Relaxed structures: Pnma Sb2S3(101) on C2/c Bi2Se3O10(100)

2 cells of Sb2S3(101) on 2 of Bi2Se3O10(100), with [010] along [010]; the film is strained by +0.2% and −3.4% in the plane and +1.7% along its normal. The learned potential PET-MAD placed the film on the substrate, for up to three pairs of terminations. DFT then relaxed up to 6 Å on each side of the interface, with the rest of the substrate held and the rest of the film rigid, and the same atoms of each slab alone.

The interface (24 Bi, 120 O, 72 S, 48 Sb and 36 Se atoms), relaxed in r2SCAN+rVV10:
300
Lattice="7.4169 0 0 0 16.0572 0 0 0 61.44" pbc="T T F"
O 2.731 4.581 6.571
O 2.731 12.61 6.571
O 4.825 6.294 7.094
O 4.825 14.323 7.094
Se 4.048 4.921 7.428
Se 4.048 12.95 7.428
O 5.055 3.587 7.642
O 5.055 11.616 7.642
O 6.053 1.399 8.86
O 6.053 9.428 8.86
Se 0.421 3.93 8.983
Se 6.616 7.856 9.024
Se 0.421 11.959 8.983
Se 6.616 15.885 9.024
O 3.583 4.991 9.107
O 3.583 13.019 9.107
O 0.79 5.569 9.239
O 0.79 13.597 9.239
Bi 4.644 2.897 9.823
Bi 4.644 10.926 9.823
O 1.562 3.025 9.864
Bi 2.533 6.809 9.925
O 1.562 11.053 9.864
Bi 2.533 14.838 9.925
O 5.446 7.113 10.035
O 5.446 15.141 10.035
O 0.48 0.028 10.229
O 6.557 3.883 10.198
O 0.48 8.057 10.229
O 6.557 11.911 10.198
O 2.877 0.779 11.492
O 2.877 8.808 11.492
O 5.398 1.629 11.74
O 4.517 4.747 11.671
O 2.052 5.735 11.715
O 5.398 9.657 11.74
O 4.517 12.776 11.671
O 2.052 13.764 11.715
Bi 0.954 1.98 11.811
Bi 0.954 10.009 11.811
Bi 6.289 6.097 11.877
Bi 6.289 14.125 11.877
O 2.705 3.248 12.491
O 2.705 11.277 12.491
Se 4.204 0.907 12.68
Se 3.153 4.854 12.729
O 4.59 7.267 12.68
Se 4.204 8.935 12.68
Se 3.153 12.882 12.729
O 4.59 15.296 12.68
O 0.087 3.872 13.149
O 7.329 7.886 13.149
O 0.087 11.901 13.149
O 7.329 15.915 13.149
O 1.726 1.313 14.262
O 5.691 5.327 14.262
O 1.726 9.341 14.262
O 5.691 13.355 14.262
Se 6.581 3.958 14.521
Se 0.836 7.972 14.521
Se 6.581 11.986 14.521
Se 0.836 16 14.521
O 5.691 2.588 14.78
O 1.726 6.603 14.78
O 5.691 10.617 14.78
O 1.726 14.631 14.78
O 7.329 0.029 15.894
O 0.087 4.043 15.894
O 7.329 8.057 15.894
O 0.087 12.072 15.894
Se 3.155 2.959 16.31
Se 4.262 6.973 16.31
Se 3.155 10.987 16.31
Se 4.262 15.002 16.31
O 4.645 0.603 16.366
O 2.772 4.617 16.366
O 4.645 8.632 16.366
O 2.772 12.646 16.366
Bi 6.337 1.843 17.175
Bi 1.079 5.857 17.175
Bi 6.337 9.871 17.175
Bi 1.079 13.885 17.175
O 1.956 2.198 17.27
O 5.461 6.212 17.27
O 1.956 10.227 17.27
O 5.461 14.241 17.27
O 4.435 3.033 17.524
O 2.982 7.047 17.524
O 4.435 11.062 17.524
O 2.982 15.076 17.524
O 6.691 3.907 18.785
O 0.726 7.921 18.785
O 6.691 11.935 18.785
O 0.726 15.95 18.785
O 5.665 0.728 19.039
O 1.752 4.742 19.039
O 5.665 8.756 19.039
O 1.752 12.771 19.039
Bi 2.629 1.083 19.135
Bi 4.788 5.097 19.135
Bi 2.629 9.112 19.135
Bi 4.788 13.126 19.135
O 0.937 2.323 19.943
O 6.48 6.337 19.943
O 0.937 10.351 19.943
O 6.48 14.366 19.943
Se 0.554 3.981 20
Se 6.863 7.996 20
Se 0.554 12.01 20
Se 6.863 16.024 20
O 3.621 2.897 20.416
O 3.796 6.911 20.416
O 3.621 10.925 20.416
O 3.796 14.94 20.416
O 1.982 0.337 21.529
O 5.434 4.352 21.529
O 1.982 8.366 21.529
O 5.434 12.38 21.529
Se 4.545 2.982 21.788
Se 2.872 6.997 21.788
Se 4.545 11.011 21.788
Se 2.872 15.025 21.788
O 5.434 1.613 22.047
O 1.982 5.627 22.047
O 5.434 9.642 22.047
O 1.982 13.656 22.047
O 3.621 3.068 23.161
O 3.796 7.082 23.161
O 3.621 11.097 23.161
O 3.796 15.111 23.161
Se 0.516 2.076 23.507
Se 6.929 14.107 23.533
Se 6.877 5.998 23.618
O 6.494 7.65 23.624
O 6.525 15.759 23.601
O 0.998 3.669 23.713
Se 0.673 10.039 23.662
O 0.96 11.711 23.888
Bi 4.8 0.885 24.415
O 5.733 13.325 24.434
O 1.603 1.182 24.533
Bi 2.645 5.001 24.51
O 5.636 5.264 24.529
Bi 4.859 8.867 24.504
Bi 2.763 12.955 24.452
O 6.559 2.249 24.55
O 1.847 9.279 24.612
O 6.793 10.013 24.849
O 0.799 14.178 24.777
O 0.704 6.066 24.872
O 4.74 10.989 26.035
O 3.159 14.893 26.024
O 4.563 2.937 26.089
O 2.948 6.927 26.12
O 5.614 15.78 26.219
Bi 1.162 0.086 26.303
Bi 6.619 12.152 26.263
O 2.116 3.813 26.422
Bi 6.398 4.088 26.359
O 5.474 7.735 26.366
O 2.318 11.921 26.435
Bi 1.158 8.434 26.666
O 2.903 1.287 27.004
O 7.328 1.874 26.999
O 3.027 9.457 27.115
O 4.98 13.416 27.227
Se 4.454 15.015 27.207
Se 3.267 2.93 27.298
O 4.772 5.355 27.289
Se 4.256 6.966 27.306
Se 3.516 11.09 27.32
O 0.055 10.305 27.754
O 7.314 12.734 28.543
Se 7.051 1.923 28.684
O 6.164 3.32 28.712
O 6.225 0.575 29.086
Se 0.494 11.294 29.106
O 1.163 1.958 29.278
O 2.113 11.315 29.29
S 1.492 7.881 29.37
S 5.202 8.552 29.755
O 7.18 10.822 30.478
S 3.349 5.462 30.756
S 7.051 5.532 30.827
Sb 3.361 7.886 31.247
Sb 7.137 8.02 31.177
S 3.397 2.071 31.337
Sb 1.447 0.553 31.537
Sb 5.195 0.385 31.709
S 6.961 2.141 31.807
Sb 5.197 4.721 32.408
Sb 1.464 4.618 32.643
S 3.332 14.045 32.624
S 7.053 13.998 32.624
Sb 5.201 12.032 33.039
Sb 1.476 11.902 33.092
S 5.153 7.019 33.352
S 1.489 6.896 33.557
S 7.033 10.264 33.937
S 3.351 10.258 33.955
S 1.504 0.636 34.072
S 5.16 0.632 34.2
S 3.347 4.14 34.611
S 7.03 4.169 34.601
Sb 7.055 14.915 34.908
Sb 3.315 14.986 34.9
S 5.196 12.905 35.338
S 1.475 12.86 35.357
Sb 3.336 6.438 35.49
Sb 7.069 6.414 35.602
Sb 3.338 10.673 36.449
Sb 7.047 10.673 36.449
S 1.484 8.971 36.637
S 5.193 8.971 36.637
Sb 1.489 3.103 36.943
Sb 5.198 3.103 36.943
S 1.485 5.614 37.265
S 5.194 5.614 37.265
S 1.483 16.049 37.565
S 5.192 16.049 37.565
S 3.342 3.014 38.659
S 7.051 3.014 38.659
S 3.344 13.439 38.944
S 7.052 13.439 38.944
Sb 3.338 15.942 39.283
Sb 7.047 15.942 39.283
S 3.334 10.077 39.607
S 7.043 10.077 39.607
Sb 1.484 8.378 39.789
Sb 5.192 8.378 39.789
Sb 1.493 12.707 40.711
Sb 5.201 12.707 40.711
S 3.335 6.154 40.807
S 7.043 6.154 40.807
Sb 1.485 4.103 41.263
Sb 5.193 4.103 41.263
S 1.484 15.004 41.589
S 5.192 15.004 41.589
S 3.34 2.406 42.093
S 7.048 2.406 42.093
S 1.482 8.795 42.294
S 5.191 8.795 42.294
S 3.342 12.257 42.781
S 7.051 12.257 42.781
Sb 3.337 7.083 43.098
Sb 7.045 7.083 43.098
S 1.483 5.021 43.556
S 5.192 5.021 43.556
Sb 3.338 14.552 43.663
Sb 7.046 14.552 43.663
Sb 3.338 2.802 44.599
Sb 7.047 2.802 44.599
S 1.484 1.101 44.787
S 5.193 1.101 44.787
Sb 1.489 11.289 45.093
Sb 5.198 11.289 45.093
S 1.485 13.801 45.414
S 5.194 13.801 45.414
S 1.483 8.178 45.714
S 5.192 8.178 45.714
S 3.342 11.201 46.809
S 7.051 11.201 46.809
S 3.344 5.568 47.094
S 7.052 5.568 47.094
Sb 3.338 8.071 47.433
Sb 7.047 8.071 47.433
S 3.334 2.206 47.757
S 7.043 2.206 47.757
Sb 1.484 0.508 47.939
Sb 5.192 0.508 47.939
Sb 1.493 4.805 48.852
Sb 5.201 4.805 48.852
S 3.34 14.263 49.013
S 7.048 14.263 49.013
Sb 1.485 12.229 49.512
Sb 5.194 12.229 49.512
S 1.487 7.117 49.705
S 5.196 7.117 49.705
S 1.484 0.886 50.441
S 5.192 0.886 50.441
S 3.342 10.483 50.362
S 7.051 10.483 50.362
S 3.346 4.337 50.847
S 7.054 4.337 50.847
Sb 3.336 15.243 51.263
Sb 7.045 15.243 51.263
Sb 3.345 6.584 51.816
Sb 7.053 6.584 51.816
S 1.485 13.21 51.768
S 5.193 13.21 51.768
Sb 3.336 10.86 52.824
Sb 7.045 10.86 52.824
S 1.483 9.238 53.228
S 5.191 9.238 53.228
Sb 1.491 3.287 53.292
Sb 5.2 3.287 53.292
S 1.488 5.784 53.547
S 5.197 5.784 53.547
S 3.344 2.951 54.908
S 7.053 2.951 54.908

The strained slab of Pnma Sb2S3(101) alone (72 S and 48 Sb atoms), relaxed in r2SCAN+rVV10:
120
Lattice="7.4169 0 0 0 16.0572 0 0 0 40.32" pbc="T T F"
S 1.508 8.363 7.395
S 5.216 8.363 7.395
S 3.362 5.562 8.787
S 7.07 5.563 8.787
Sb 3.362 8.056 9.015
Sb 7.07 8.056 9.016
S 3.36 2.106 9.132
S 7.068 2.106 9.133
Sb 1.505 0.485 9.514
Sb 5.213 0.485 9.515
Sb 1.51 4.755 10.515
Sb 5.218 4.755 10.515
S 3.359 14.151 10.599
S 7.068 14.152 10.599
Sb 1.505 12.117 11.104
Sb 5.214 12.117 11.1
S 1.508 6.999 11.488
S 5.216 6.999 11.488
S 3.36 10.417 11.941
S 7.068 10.416 11.941
S 1.503 0.836 11.979
S 5.213 0.836 11.979
S 3.362 4.223 12.613
S 7.071 4.222 12.612
Sb 3.357 15.151 12.846
Sb 7.066 15.15 12.847
S 1.506 13.112 13.344
S 5.213 13.111 13.341
Sb 3.361 6.525 13.491
Sb 7.069 6.524 13.49
Sb 3.36 10.806 14.437
Sb 7.068 10.806 14.437
S 1.506 9.104 14.625
S 5.214 9.104 14.625
Sb 1.511 3.235 14.931
Sb 5.219 3.235 14.931
S 1.507 5.747 15.252
S 5.215 5.747 15.252
S 1.504 0.124 15.552
S 5.213 0.124 15.552
S 3.364 3.147 16.647
S 7.072 3.147 16.647
S 3.365 13.571 16.932
S 7.074 13.571 16.932
Sb 3.36 0.018 17.27
Sb 7.068 0.018 17.27
S 3.355 10.209 17.595
S 7.064 10.209 17.595
Sb 1.505 8.511 17.777
Sb 5.213 8.511 17.777
Sb 1.514 12.84 18.698
Sb 5.223 12.84 18.698
S 3.356 6.287 18.795
S 7.064 6.287 18.795
Sb 1.506 4.236 19.251
Sb 5.215 4.236 19.251
S 1.505 15.136 19.577
S 5.213 15.136 19.577
S 3.361 2.539 20.081
S 7.069 2.539 20.081
S 1.504 8.928 20.282
S 5.212 8.928 20.282
S 3.364 12.389 20.768
S 7.072 12.389 20.768
Sb 3.358 7.215 21.085
Sb 7.066 7.215 21.085
S 1.504 5.154 21.543
S 5.213 5.154 21.543
Sb 3.359 14.685 21.65
Sb 7.067 14.685 21.65
Sb 3.36 2.935 22.586
Sb 7.068 2.935 22.586
S 1.506 1.233 22.774
S 5.214 1.233 22.774
Sb 1.511 11.422 23.08
Sb 5.219 11.422 23.08
S 1.507 13.934 23.402
S 5.215 13.934 23.402
S 1.504 8.311 23.702
S 5.213 8.311 23.702
S 3.364 11.333 24.797
S 7.072 11.333 24.797
S 3.365 5.701 25.081
S 7.074 5.701 25.081
Sb 3.36 8.204 25.42
Sb 7.068 8.204 25.42
S 3.355 2.339 25.745
S 7.064 2.339 25.745
Sb 1.505 0.64 25.926
Sb 5.213 0.64 25.926
Sb 1.514 4.937 26.84
Sb 5.223 4.937 26.84
S 3.361 14.396 27
S 7.069 14.396 27
Sb 1.506 12.361 27.499
Sb 5.215 12.361 27.499
S 1.508 7.25 27.693
S 5.217 7.25 27.693
S 3.363 10.616 28.35
S 7.072 10.616 28.35
S 1.505 1.018 28.428
S 5.214 1.018 28.428
S 3.367 4.469 28.834
S 7.076 4.469 28.834
Sb 3.357 15.376 29.251
Sb 7.066 15.376 29.251
Sb 3.366 6.717 29.803
Sb 7.074 6.717 29.803
S 1.506 13.342 29.755
S 5.215 13.342 29.755
Sb 3.357 10.992 30.812
Sb 7.066 10.992 30.812
S 1.504 9.371 31.216
S 5.212 9.371 31.216
Sb 1.512 3.419 31.28
Sb 5.221 3.419 31.28
S 1.51 5.916 31.534
S 5.218 5.916 31.534
S 3.366 3.084 32.895
S 7.074 3.084 32.895
